Relaxed structures from a DFT study of an adlayer of EtCp on Co/Si-terminated CoSi2(110)

They can include metastable forms and reference structures, such as a clean host or a free molecule. Learned potentials proposed many of the starting structures, and made any amorphous part.

A slab (C28Co40H36Si80), relaxed in rev-vdW-DF2 with the first 72 atoms held:
184
Lattice="13.1029 0 0 -4.3676 12.3535 0 0 0 27.5" pbc="T T F"
Co 0 0 6
Co 6.551 0 6
Si 2.184 0.772 6
Si 8.735 0.772 6
Si 0 2.316 6
Si 6.551 2.316 6
Co 2.184 3.088 6
Co 8.735 3.088 6
Si 4.368 3.861 6
Si 10.919 3.861 6
Si 2.184 5.405 6
Si 8.735 5.405 6
Co -2.184 6.177 6
Co 4.368 6.177 6
Si 0 6.949 6
Si 6.551 6.949 6
Si -2.184 8.493 6
Si 4.368 8.493 6
Co 0 9.265 6
Co 6.552 9.265 6
Si 2.184 10.037 6
Si 8.735 10.037 6
Si 0 11.581 6
Si 6.551 11.581 6
Co 3.276 0 7.891
Co 9.827 0 7.891
Si 5.46 0.772 7.891
Si 12.011 0.772 7.891
Si 3.276 2.316 7.891
Si 9.827 2.316 7.891
Co -1.092 3.088 7.891
Co 5.459 3.088 7.891
Si 1.092 3.861 7.891
Si 7.643 3.861 7.891
Si -1.092 5.405 7.891
Si 5.46 5.405 7.891
Co 1.092 6.177 7.891
Co 7.643 6.177 7.891
Si 3.276 6.949 7.891
Si 9.827 6.949 7.891
Si 1.092 8.493 7.891
Si 7.643 8.493 7.891
Co -3.276 9.265 7.891
Co 3.276 9.265 7.891
Si -1.092 10.037 7.891
Si 5.46 10.037 7.891
Si -3.276 11.581 7.891
Si 3.276 11.581 7.891
Co 0 0 9.783
Co 6.551 0 9.783
Si 2.184 0.772 9.783
Si 8.735 0.772 9.783
Si 0 2.316 9.783
Si 6.551 2.316 9.783
Co 2.184 3.088 9.783
Co 8.735 3.088 9.783
Si 4.368 3.861 9.783
Si 10.919 3.861 9.783
Si 2.184 5.405 9.783
Si 8.735 5.405 9.783
Co -2.184 6.177 9.783
Co 4.368 6.177 9.783
Si 0 6.949 9.783
Si 6.551 6.949 9.783
Si -2.184 8.493 9.783
Si 4.368 8.493 9.783
Co 0 9.265 9.783
Co 6.552 9.265 9.783
Si 2.184 10.037 9.783
Si 8.735 10.037 9.783
Si 0 11.581 9.783
Si 6.551 11.581 9.783
Co 9.801 0.024 11.596
Co 5.433 3.112 11.596
Co 1.066 6.201 11.596
Co 9.801 9.289 11.596
Si 11.98 0.724 11.667
Si 5.49 0.823 11.659
Si 9.768 2.317 11.739
Si 3.261 2.37 11.727
Co -1.089 3.083 11.729
Si 7.613 3.813 11.666
Si 1.121 3.911 11.658
Si 5.4 5.405 11.739
Si -1.106 5.459 11.727
Co 7.647 6.172 11.73
Si 3.245 6.901 11.667
Si 9.858 7 11.659
Si 1.033 8.494 11.739
Si 7.629 8.547 11.728
Co 3.279 9.26 11.729
Si -1.123 9.99 11.666
Si 5.489 10.088 11.658
Si -3.335 11.582 11.739
Si 3.262 11.636 11.727
Co -1.088 12.349 11.73
Si 0.105 2.235 13.345
Si 8.842 5.324 13.345
Si 4.473 8.412 13.345
Si 0.107 11.501 13.345
Si 2.231 0.737 13.516
Si 6.461 2.38 13.542
Si 10.968 3.826 13.516
Si 2.093 5.469 13.543
Si 6.599 6.913 13.516
Si -2.275 8.557 13.543
Si 2.233 10.002 13.516
Si 6.461 11.646 13.543
Si 8.785 0.746 13.575
Si 4.416 3.834 13.574
Si 0.05 6.923 13.575
Si 8.784 10.011 13.574
Co 6.518 0.03 13.658
Co 13.062 0.021 13.705
Co 2.148 3.119 13.659
Co 8.696 3.109 13.704
Co 4.327 6.198 13.705
Co 10.885 6.207 13.658
Co -0.039 9.286 13.704
Co 6.516 9.296 13.659
C -0.098 1.449 15.319
C 0.811 2.714 15.316
C 8.635 4.538 15.317
C 9.546 5.803 15.315
C 4.27 7.626 15.319
C 5.179 8.891 15.316
C -0.1 10.715 15.316
C 0.81 11.98 15.315
C 2.166 0.759 15.474
C 2.169 2.265 15.526
C 10.898 3.846 15.475
C 10.903 5.352 15.527
C 6.534 6.936 15.474
C 6.537 8.442 15.526
C 2.163 10.023 15.475
C 2.167 11.529 15.527
C 0.731 0.288 15.607
C 9.463 3.377 15.607
C 5.099 6.465 15.607
C 0.727 9.554 15.606
H 4.797 0.558 15.732
H 11.999 1.53 15.725
H 0.431 3.646 15.735
H 7.628 4.62 15.722
H 9.165 6.735 15.734
H 3.264 7.708 15.725
H 4.798 9.823 15.735
H -1.107 10.797 15.72
H 2.889 0.254 16.112
H 2.888 2.807 16.142
H 11.622 3.339 16.11
H -1.482 5.893 16.143
H 7.257 6.431 16.112
H 7.256 8.984 16.141
H 2.887 9.517 16.11
H 2.885 12.071 16.143
H 7.041 2.048 16.256
H 2.683 5.133 16.256
H -1.692 8.217 16.254
H 7.05 11.31 16.256
H 9.53 1.393 16.438
H 5.169 4.477 16.43
H 0.798 7.571 16.439
H -3.566 10.653 16.429
C 9.148 2.39 16.717
C 4.789 5.474 16.715
C 0.413 8.568 16.717
C -3.947 11.65 16.714
C 7.679 2.293 17.12
C 3.321 5.376 17.12
C -1.056 8.468 17.119
C 7.688 11.552 17.12
H 11.696 0.147 17.549
H 7.314 3.242 17.543
H 2.96 6.325 17.548
H -1.425 9.417 17.537
H 9.74 2.704 17.603
H 5.382 5.785 17.601
H 1.003 8.884 17.604
H -3.353 11.961 17.6
H 7.538 1.516 17.888
H 3.179 4.598 17.884
H -1.196 7.693 17.888
H 7.547 10.773 17.884

A slab (C28Co40H36Si80), relaxed in rev-vdW-DF2 with the first 72 atoms held:
184
Lattice="13.1029 0 0 -4.3676 12.3535 0 0 0 27.5" pbc="T T F"
Co 0 0 6
Co 6.551 0 6
Si 2.184 0.772 6
Si 8.735 0.772 6
Si 0 2.316 6
Si 6.551 2.316 6
Co 2.184 3.088 6
Co 8.735 3.088 6
Si 4.368 3.861 6
Si 10.919 3.861 6
Si 2.184 5.405 6
Si 8.735 5.405 6
Co -2.184 6.177 6
Co 4.368 6.177 6
Si 0 6.949 6
Si 6.551 6.949 6
Si -2.184 8.493 6
Si 4.368 8.493 6
Co 0 9.265 6
Co 6.552 9.265 6
Si 2.184 10.037 6
Si 8.735 10.037 6
Si 0 11.581 6
Si 6.551 11.581 6
Co 3.276 0 7.891
Co 9.827 0 7.891
Si 5.46 0.772 7.891
Si 12.011 0.772 7.891
Si 3.276 2.316 7.891
Si 9.827 2.316 7.891
Co -1.092 3.088 7.891
Co 5.459 3.088 7.891
Si 1.092 3.861 7.891
Si 7.643 3.861 7.891
Si -1.092 5.405 7.891
Si 5.46 5.405 7.891
Co 1.092 6.177 7.891
Co 7.643 6.177 7.891
Si 3.276 6.949 7.891
Si 9.827 6.949 7.891
Si 1.092 8.493 7.891
Si 7.643 8.493 7.891
Co -3.276 9.265 7.891
Co 3.276 9.265 7.891
Si -1.092 10.037 7.891
Si 5.46 10.037 7.891
Si -3.276 11.581 7.891
Si 3.276 11.581 7.891
Co 0 0 9.783
Co 6.551 0 9.783
Si 2.184 0.772 9.783
Si 8.735 0.772 9.783
Si 0 2.316 9.783
Si 6.551 2.316 9.783
Co 2.184 3.088 9.783
Co 8.735 3.088 9.783
Si 4.368 3.861 9.783
Si 10.919 3.861 9.783
Si 2.184 5.405 9.783
Si 8.735 5.405 9.783
Co -2.184 6.177 9.783
Co 4.368 6.177 9.783
Si 0 6.949 9.783
Si 6.551 6.949 9.783
Si -2.184 8.493 9.783
Si 4.368 8.493 9.783
Co 0 9.265 9.783
Co 6.552 9.265 9.783
Si 2.184 10.037 9.783
Si 8.735 10.037 9.783
Si 0 11.581 9.783
Si 6.551 11.581 9.783
Co -1.067 3.063 11.6
Co 7.671 6.159 11.598
Co 3.301 9.241 11.598
Co -1.065 12.339 11.595
Co 9.829 0.003 11.73
Si 5.476 0.719 11.729
Si 12.074 0.771 11.741
Si 3.24 2.274 11.666
Si 9.858 2.364 11.666
Co 5.454 3.093 11.733
Si 1.104 3.807 11.731
Si 7.698 3.863 11.731
Si -1.122 5.351 11.66
Si 5.494 5.454 11.662
Co 1.093 6.178 11.733
Si 3.333 6.948 11.732
Si 9.844 6.893 11.73
Si 7.609 8.447 11.664
Si 1.121 8.539 11.664
Co 9.821 9.268 11.732
Si -1.04 10.042 11.73
Si 5.476 9.985 11.727
Si 3.247 11.532 11.656
Si -3.242 11.628 11.665
Si 8.625 0.842 13.34
Si 4.261 3.953 13.337
Si -0.113 7.02 13.338
Si 8.63 10.119 13.346
Si 2.276 0.725 13.54
Si 6.49 2.338 13.524
Si 2.139 5.458 13.539
Si -2.247 8.514 13.524
Si 2.257 9.972 13.534
Si 6.511 11.626 13.522
Si -0.05 2.346 13.583
Si 10.999 3.785 13.553
Si 8.689 5.434 13.572
Si 6.653 6.897 13.551
Si 4.325 8.522 13.562
Si -0.05 11.616 13.57
Co 2.215 3.085 13.67
Co 8.757 3.059 13.674
Co -2.154 6.138 13.676
Co 4.415 6.177 13.698
Co 0.021 9.24 13.669
Co 6.581 9.246 13.668
Co -4.317 12.335 13.704
Co 2.215 12.315 13.674
C 7.962 0.361 15.297
C 8.826 1.654 15.324
C 3.555 3.468 15.315
C 4.51 4.699 15.267
C -0.767 6.543 15.291
C 0.094 7.838 15.313
C 7.92 9.636 15.318
C 8.853 10.885 15.308
C 6.523 2.241 15.49
C 7.934 2.768 15.547
C 2.222 3.965 15.549
C 2.278 5.473 15.511
C -2.205 8.426 15.49
C -0.794 8.952 15.545
C 6.573 10.104 15.539
C 6.601 11.612 15.482
C 6.579 0.731 15.57
C 3.731 5.892 15.604
C -2.15 6.914 15.57
C 8.044 12.06 15.608
H 9.834 1.62 15.734
H 3.916 2.524 15.721
H 5.518 4.592 15.672
H -0.344 5.624 15.7
H 1.104 7.803 15.709
H 8.289 8.697 15.727
H -3.241 10.785 15.707
H 4.012 11.791 15.702
H 5.791 2.729 16.131
H -2.937 8.915 16.131
H 5.891 12.136 16.123
H 1.722 1.086 16.225
H 1.481 3.44 16.152
H 8.197 3.63 16.163
H 1.572 6 16.152
H 3.336 8.669 16.173
H 5.85 9.571 16.161
H -0.528 9.812 16.163
H 4.687 0.225 16.461
H 12.333 1.67 16.483
H 10.255 5.101 16.476
H 9.071 6.412 16.48
H 5.286 7.03 16.53
H 1.504 11.267 16.462
C 5.758 0.002 16.613
C 10.143 6.19 16.623
C 12.742 0.674 16.731
C 4.236 6.763 16.742
C 1.116 0.794 17.097
C 3.432 8.021 17.06
H 2.42 7.777 17.42
H -2.853 12.192 17.476
H 12.181 0.332 17.626
H 4.256 6.127 17.653
H 1.26 1.546 17.887
H 3.925 8.601 17.857
C 6.176 0.38 18.041
C 10.576 6.577 18.045
H 7.229 0.12 18.226
H 6.062 1.461 18.218
H -1.472 6.315 18.219
H -2.636 7.659 18.216
H 9.966 6.054 18.797
H 1.191 12.204 18.783

A slab (C28Co40H36Si80), relaxed in rev-vdW-DF2 with the first 72 atoms held:
184
Lattice="13.1029 0 0 -4.3676 12.3535 0 0 0 27.5" pbc="T T F"
Co 0 0 6
Co 6.551 0 6
Si 2.184 0.772 6
Si 8.735 0.772 6
Si 0 2.316 6
Si 6.551 2.316 6
Co 2.184 3.088 6
Co 8.735 3.088 6
Si 4.368 3.861 6
Si 10.919 3.861 6
Si 2.184 5.405 6
Si 8.735 5.405 6
Co -2.184 6.177 6
Co 4.368 6.177 6
Si 0 6.949 6
Si 6.551 6.949 6
Si -2.184 8.493 6
Si 4.368 8.493 6
Co 0 9.265 6
Co 6.552 9.265 6
Si 2.184 10.037 6
Si 8.735 10.037 6
Si 0 11.581 6
Si 6.551 11.581 6
Co 3.276 0 7.891
Co 9.827 0 7.891
Si 5.46 0.772 7.891
Si 12.011 0.772 7.891
Si 3.276 2.316 7.891
Si 9.827 2.316 7.891
Co -1.092 3.088 7.891
Co 5.459 3.088 7.891
Si 1.092 3.861 7.891
Si 7.643 3.861 7.891
Si -1.092 5.405 7.891
Si 5.46 5.405 7.891
Co 1.092 6.177 7.891
Co 7.643 6.177 7.891
Si 3.276 6.949 7.891
Si 9.827 6.949 7.891
Si 1.092 8.493 7.891
Si 7.643 8.493 7.891
Co -3.276 9.265 7.891
Co 3.276 9.265 7.891
Si -1.092 10.037 7.891
Si 5.46 10.037 7.891
Si -3.276 11.581 7.891
Si 3.276 11.581 7.891
Co 0 0 9.783
Co 6.551 0 9.783
Si 2.184 0.772 9.783
Si 8.735 0.772 9.783
Si 0 2.316 9.783
Si 6.551 2.316 9.783
Co 2.184 3.088 9.783
Co 8.735 3.088 9.783
Si 4.368 3.861 9.783
Si 10.919 3.861 9.783
Si 2.184 5.405 9.783
Si 8.735 5.405 9.783
Co -2.184 6.177 9.783
Co 4.368 6.177 9.783
Si 0 6.949 9.783
Si 6.551 6.949 9.783
Si -2.184 8.493 9.783
Si 4.368 8.493 9.783
Co 0 9.265 9.783
Co 6.552 9.265 9.783
Si 2.184 10.037 9.783
Si 8.735 10.037 9.783
Si 0 11.581 9.783
Si 6.551 11.581 9.783
Co 9.804 0.022 11.6
Co 5.437 3.11 11.6
Co 1.069 6.198 11.6
Co 9.804 9.287 11.6
Si 11.983 0.723 11.664
Si 5.494 0.821 11.659
Si 9.773 2.316 11.732
Si 3.262 2.367 11.726
Co -1.09 3.085 11.737
Si 7.615 3.812 11.664
Si 1.126 3.909 11.66
Si 5.405 5.405 11.732
Si -1.105 5.455 11.726
Co 7.645 6.174 11.736
Si 3.247 6.9 11.664
Si 9.861 6.997 11.659
Si 1.038 8.493 11.732
Si 7.63 8.544 11.726
Co 3.277 9.262 11.737
Si -1.12 9.988 11.664
Si 5.494 10.085 11.66
Si -3.33 11.582 11.733
Si 3.262 11.632 11.726
Co -1.09 12.351 11.736
Si 0.118 2.227 13.326
Si 8.853 5.316 13.325
Si 4.485 8.404 13.326
Si 0.118 11.493 13.325
Si 2.24 0.733 13.545
Si 6.469 2.365 13.536
Si 10.976 3.822 13.545
Si 2.101 5.453 13.536
Si 6.608 6.91 13.545
Si -2.266 8.542 13.536
Si 2.241 9.998 13.545
Si 6.469 11.63 13.537
Si 8.785 0.744 13.569
Si 4.418 3.832 13.568
Si 0.05 6.921 13.568
Si 8.785 10.009 13.569
Co 6.526 0.023 13.664
Co 13.075 0.005 13.697
Co 2.158 3.111 13.665
Co 8.707 3.093 13.697
Co 4.339 6.181 13.697
Co 10.893 6.2 13.665
Co -0.028 9.27 13.697
Co 6.526 9.287 13.665
C -0.136 1.488 15.249
C 8.599 4.577 15.248
C 4.231 7.664 15.249
C -0.137 10.754 15.248
C 0.786 2.744 15.29
C 9.521 5.833 15.29
C 5.153 8.92 15.29
C 0.786 12.01 15.29
C 2.112 0.776 15.521
C 10.847 3.865 15.521
C 6.479 6.952 15.521
C 2.111 10.041 15.521
C 0.666 0.318 15.604
H 11.956 1.58 15.638
C 2.128 2.285 15.554
C 9.401 3.407 15.603
H 7.587 4.669 15.636
C 10.863 5.374 15.554
C 5.034 6.494 15.604
H 3.22 7.756 15.637
C 6.496 8.462 15.554
C 0.665 9.584 15.603
H -1.148 10.846 15.636
C 2.128 11.551 15.554
H 4.757 0.595 15.676
H 0.39 3.683 15.677
H 9.124 6.772 15.676
H 4.757 9.859 15.677
H 2.826 0.272 16.172
H 9.812 0.633 16.189
H 2.836 2.834 16.179
H 11.561 3.361 16.172
H 5.449 3.722 16.188
H -1.532 5.923 16.179
H 7.194 6.448 16.172
H 1.078 6.811 16.188
H 7.203 9.011 16.179
H 2.825 9.537 16.172
H -3.287 9.898 16.188
H 2.836 12.1 16.179
H 7.856 2.26 16.536
H 3.489 5.346 16.535
H -0.88 8.436 16.534
H 7.857 11.524 16.537
C 8.903 2.537 16.746
C 4.537 5.623 16.745
C 0.167 8.713 16.745
C 8.905 11.801 16.746
C 9.716 1.288 17.071
C 5.351 4.375 17.071
C 0.981 7.465 17.071
C -3.384 10.552 17.07
H 10.728 1.541 17.424
H 6.363 4.63 17.424
H 1.992 7.718 17.424
H -2.372 10.806 17.423
H 0.144 0.088 17.654
H 8.877 3.178 17.653
H 4.509 6.264 17.653
H 0.14 9.354 17.653
H 9.23 0.713 17.875
H 4.866 3.798 17.873
H 0.494 6.888 17.873
H 9.233 9.975 17.873

A slab (C28Co40H36Si80), relaxed in rev-vdW-DF2 with the first 72 atoms held:
184
Lattice="13.1029 0 0 -4.3676 12.3535 0 0 0 27.5" pbc="T T F"
Co 0 0 6
Co 6.551 0 6
Si 2.184 0.772 6
Si 8.735 0.772 6
Si 0 2.316 6
Si 6.551 2.316 6
Co 2.184 3.088 6
Co 8.735 3.088 6
Si 4.368 3.861 6
Si 10.919 3.861 6
Si 2.184 5.405 6
Si 8.735 5.405 6
Co -2.184 6.177 6
Co 4.368 6.177 6
Si 0 6.949 6
Si 6.551 6.949 6
Si -2.184 8.493 6
Si 4.368 8.493 6
Co 0 9.265 6
Co 6.552 9.265 6
Si 2.184 10.037 6
Si 8.735 10.037 6
Si 0 11.581 6
Si 6.551 11.581 6
Co 3.276 0 7.891
Co 9.827 0 7.891
Si 5.46 0.772 7.891
Si 12.011 0.772 7.891
Si 3.276 2.316 7.891
Si 9.827 2.316 7.891
Co -1.092 3.088 7.891
Co 5.459 3.088 7.891
Si 1.092 3.861 7.891
Si 7.643 3.861 7.891
Si -1.092 5.405 7.891
Si 5.46 5.405 7.891
Co 1.092 6.177 7.891
Co 7.643 6.177 7.891
Si 3.276 6.949 7.891
Si 9.827 6.949 7.891
Si 1.092 8.493 7.891
Si 7.643 8.493 7.891
Co -3.276 9.265 7.891
Co 3.276 9.265 7.891
Si -1.092 10.037 7.891
Si 5.46 10.037 7.891
Si -3.276 11.581 7.891
Si 3.276 11.581 7.891
Co 0 0 9.783
Co 6.551 0 9.783
Si 2.184 0.772 9.783
Si 8.735 0.772 9.783
Si 0 2.316 9.783
Si 6.551 2.316 9.783
Co 2.184 3.088 9.783
Co 8.735 3.088 9.783
Si 4.368 3.861 9.783
Si 10.919 3.861 9.783
Si 2.184 5.405 9.783
Si 8.735 5.405 9.783
Co -2.184 6.177 9.783
Co 4.368 6.177 9.783
Si 0 6.949 9.783
Si 6.551 6.949 9.783
Si -2.184 8.493 9.783
Si 4.368 8.493 9.783
Co 0 9.265 9.783
Co 6.552 9.265 9.783
Si 2.184 10.037 9.783
Si 8.735 10.037 9.783
Si 0 11.581 9.783
Si 6.551 11.581 9.783
Co -1.066 3.062 11.596
Co 7.674 6.16 11.601
Co 3.301 9.242 11.597
Co -1.062 12.34 11.598
Co 9.824 0.002 11.732
Si 5.479 0.716 11.736
Si 12.072 0.77 11.74
Si 3.239 2.273 11.664
Si 9.858 2.36 11.661
Co 5.455 3.092 11.728
Si 1.105 3.808 11.73
Si 7.7 3.865 11.729
Si -1.121 5.352 11.661
Si 5.498 5.454 11.659
Co 1.091 6.178 11.735
Si 3.333 6.948 11.73
Si 9.848 6.889 11.738
Si 7.609 8.448 11.664
Si 1.12 8.538 11.662
Co 9.822 9.266 11.731
Si -1.039 10.044 11.729
Si 5.476 9.985 11.727
Si 3.244 11.534 11.662
Si -3.24 11.627 11.664
Si 8.623 0.839 13.349
Si 4.259 3.954 13.327
Si -0.113 7.018 13.344
Si 8.63 10.119 13.345
Si 2.276 0.725 13.542
Si 6.495 2.336 13.51
Si 11.001 3.784 13.538
Si 2.142 5.46 13.539
Si -2.243 8.509 13.517
Si 2.257 9.973 13.527
Si 6.511 11.627 13.522
Si -0.048 2.345 13.581
Si 8.694 5.436 13.58
Si 6.657 6.899 13.553
Si 4.326 8.521 13.562
Si -0.048 11.62 13.579
Co 2.215 3.086 13.668
Co 8.764 3.06 13.664
Co -2.148 6.125 13.698
Co 4.419 6.178 13.692
Co 0.021 9.24 13.663
Co 6.582 9.248 13.667
Co -4.317 12.334 13.702
Co 2.216 12.309 13.701
C 7.958 0.379 15.316
C 8.826 1.673 15.323
C 3.555 3.463 15.306
C 4.517 4.689 15.251
C -0.756 6.545 15.302
C 0.091 7.852 15.315
C 7.914 9.639 15.32
C 8.851 10.884 15.309
C 6.523 2.261 15.466
C 7.934 2.789 15.528
C 2.227 3.969 15.547
C 2.292 5.477 15.509
C -2.22 8.404 15.476
C -0.817 8.953 15.529
C 6.568 10.11 15.54
C 6.6 11.618 15.481
C 6.579 0.755 15.6
C 3.748 5.885 15.599
C -2.139 6.897 15.603
C 8.045 12.062 15.606
H 9.831 1.64 15.743
H 3.914 2.518 15.711
H 5.525 4.58 15.653
H -0.31 5.634 15.7
H 1.098 7.829 15.725
H 8.279 8.698 15.729
H -3.244 10.781 15.71
H 4.018 11.816 15.723
H 5.792 2.754 16.104
H 8.188 3.653 16.144
H -2.956 8.89 16.115
H -0.573 9.823 16.14
H 5.892 12.145 16.12
H 1.723 1.092 16.22
H 1.484 3.447 16.152
H 10.514 4.155 16.223
H 1.592 6.012 16.151
H 3.454 8.663 16.181
H 5.842 9.579 16.157
H 1.663 10.395 16.224
H 4.682 0.215 16.457
H 12.333 1.674 16.477
H 9.097 6.289 16.484
H 5.33 6.957 16.554
C 5.753 0.143 16.718
C 12.743 0.679 16.727
C 10.174 6.251 16.729
C 4.268 6.726 16.751
C 1.117 0.799 17.092
C 10.577 4.825 17.094
C 3.506 8.007 17.065
C 1.739 11.064 17.095
H 2.476 7.8 17.396
H -1.491 4.785 17.471
H 2.768 10.994 17.48
H -2.851 12.198 17.47
H 12.183 0.338 17.623
H 5.89 0.792 17.609
H 10.303 6.897 17.623
H 4.255 6.08 17.655
H 1.261 1.551 17.882
H 9.924 4.427 17.885
H 4 8.562 17.878
H 1.067 10.689 17.881

A slab (C35Co40H45Si80), relaxed in rev-vdW-DF2 with the first 72 atoms held:
200
Lattice="13.1029 0 0 -4.3676 12.3535 0 0 0 27.5" pbc="T T F"
Co 0 0 6
Co 6.551 0 6
Si 2.184 0.772 6
Si 8.735 0.772 6
Si 0 2.316 6
Si 6.551 2.316 6
Co 2.184 3.088 6
Co 8.735 3.088 6
Si 4.368 3.861 6
Si 10.919 3.861 6
Si 2.184 5.405 6
Si 8.735 5.405 6
Co -2.184 6.177 6
Co 4.368 6.177 6
Si 0 6.949 6
Si 6.551 6.949 6
Si -2.184 8.493 6
Si 4.368 8.493 6
Co 0 9.265 6
Co 6.552 9.265 6
Si 2.184 10.037 6
Si 8.735 10.037 6
Si 0 11.581 6
Si 6.551 11.581 6
Co 3.276 0 7.891
Co 9.827 0 7.891
Si 5.46 0.772 7.891
Si 12.011 0.772 7.891
Si 3.276 2.316 7.891
Si 9.827 2.316 7.891
Co -1.092 3.088 7.891
Co 5.459 3.088 7.891
Si 1.092 3.861 7.891
Si 7.643 3.861 7.891
Si -1.092 5.405 7.891
Si 5.46 5.405 7.891
Co 1.092 6.177 7.891
Co 7.643 6.177 7.891
Si 3.276 6.949 7.891
Si 9.827 6.949 7.891
Si 1.092 8.493 7.891
Si 7.643 8.493 7.891
Co -3.276 9.265 7.891
Co 3.276 9.265 7.891
Si -1.092 10.037 7.891
Si 5.46 10.037 7.891
Si -3.276 11.581 7.891
Si 3.276 11.581 7.891
Co 0 0 9.783
Co 6.551 0 9.783
Si 2.184 0.772 9.783
Si 8.735 0.772 9.783
Si 0 2.316 9.783
Si 6.551 2.316 9.783
Co 2.184 3.088 9.783
Co 8.735 3.088 9.783
Si 4.368 3.861 9.783
Si 10.919 3.861 9.783
Si 2.184 5.405 9.783
Si 8.735 5.405 9.783
Co -2.184 6.177 9.783
Co 4.368 6.177 9.783
Si 0 6.949 9.783
Si 6.551 6.949 9.783
Si -2.184 8.493 9.783
Si 4.368 8.493 9.783
Co 0 9.265 9.783
Co 6.552 9.265 9.783
Si 2.184 10.037 9.783
Si 8.735 10.037 9.783
Si 0 11.581 9.783
Si 6.551 11.581 9.783
Si 3.501 2.203 11.389
Si 3.334 11.547 11.549
Si 11.996 0.8 11.618
Si 1.036 3.866 11.629
Si 7.645 3.891 11.634
Si -1.052 5.391 11.584
Si 3.252 6.973 11.591
Si 1.047 8.526 11.631
Si 5.449 10.073 11.614
Co 9.815 0.036 11.722
Si 5.609 0.676 11.732
Si 9.762 2.369 11.653
Si 5.457 5.385 11.697
Co 1.113 6.197 11.73
Si 9.878 6.908 11.689
Si 7.584 8.486 11.695
Co 3.25 9.282 11.703
Si -1.116 10.026 11.704
Si -3.262 11.55 11.667
Co 3.314 0.009 11.807
Co 5.53 3.019 11.798
Co 11.937 3.11 11.788
Co 7.651 6.182 11.759
Co 9.813 9.21 11.758
Co 2.412 2.739 13.12
Si 8.457 10.123 13.35
Si 0.023 7.125 13.436
Co 13.002 0.006 13.463
Si 8.823 1.026 13.511
Si 0.165 2.288 13.478
Si 4.351 3.935 13.547
Si 2.082 5.06 13.546
Si 8.971 5.478 13.49
Co 4.158 6.172 13.451
Si 6.33 6.98 13.534
Co 6.328 9.335 13.498
Si 2.052 9.853 13.517
Si 0.29 11.663 13.525
Si 6.553 2.011 13.62
Co 8.47 3.231 13.637
Co -1.882 5.979 13.567
Si -2.189 8.321 13.566
Si 4.216 8.418 13.574
Co 2.694 11.99 13.619
Si 2.054 0.582 13.709
Si 10.708 3.634 13.696
Co -0.075 9.332 13.684
Si 6.492 11.773 13.717
H -1.954 10.86 14.847
C 0.044 3.389 15.044
C 0.785 4.767 15.006
C 4.527 0.411 15.119
C 5.39 1.724 15.128
C 3.02 2.316 15.053
C -0.334 5.801 15.053
C -1.574 9.87 15.107
C 4.409 2.902 15.184
C 8.348 5.886 15.215
C 5.199 9.686 15.167
C 3.001 10.728 15.239
C 4.005 11.818 15.217
C 3.711 9.382 15.271
C 5.404 11.197 15.302
C 3.064 0.83 15.378
C 11.671 3.637 15.417
C -1.598 5.128 15.37
C 7.014 6.598 15.36
C 8.036 4.402 15.46
C -2.572 8.809 15.488
H 2.278 2.865 15.639
H 9.474 9.087 15.585
H -0.155 6.668 15.703
H 0.483 2.775 15.836
H 7.119 7.597 15.817
C -0.365 9.585 15.823
H 8.855 3.835 15.897
H 1.37 4.886 15.942
H 4.129 6.021 15.931
H 9.084 6.303 15.92
H 5.784 9.071 15.868
H 8.209 0.267 15.952
H 6.041 1.714 16.019
H 10.786 5.594 16.048
H 2.184 10.829 15.962
H 0.494 12.146 15.966
H 4.513 3.514 16.085
H 3.368 8.716 16.073
H 0.382 10.327 16.089
C 6.795 4.438 16.229
C 6.2 5.664 16.2
H 8.133 11.176 16.252
H 0.502 0.718 16.581
H 11.692 1.843 16.553
C -1.929 8.077 16.577
H 10.484 0.291 16.727
C 11.421 2.895 16.742
C -0.635 8.496 16.748
C 6.024 11.549 16.669
C 2.642 0.42 16.796
H 6.419 3.58 16.784
C 4.888 6.095 16.76
H -1.708 11.674 16.866
H 9.301 2.375 16.987
H 4.937 7.177 16.984
H 7.308 9.807 17.028
C 7.369 10.906 16.997
H -2.417 7.289 17.149
H 1.271 7.62 17.115
C 1.302 0.928 17.306
H -0.9 3.275 17.431
H 5.287 11.257 17.446
H 3.442 0.773 17.481
H 1.321 2.011 17.499
C 10.103 2.919 17.509
H 9.751 3.939 17.726
C 0.399 7.975 17.702
H 4.267 4.277 17.834
C 4.383 5.358 18.001
H 7.72 11.241 17.984
H -0.411 5.981 18.059
H 1.036 0.435 18.254
H 3.401 5.748 18.31
H 0.789 8.823 18.297
H 10.254 2.416 18.477
C -0.081 6.863 18.631
H 5.082 5.489 18.841
H -0.928 7.198 19.248
H 0.722 6.541 19.308
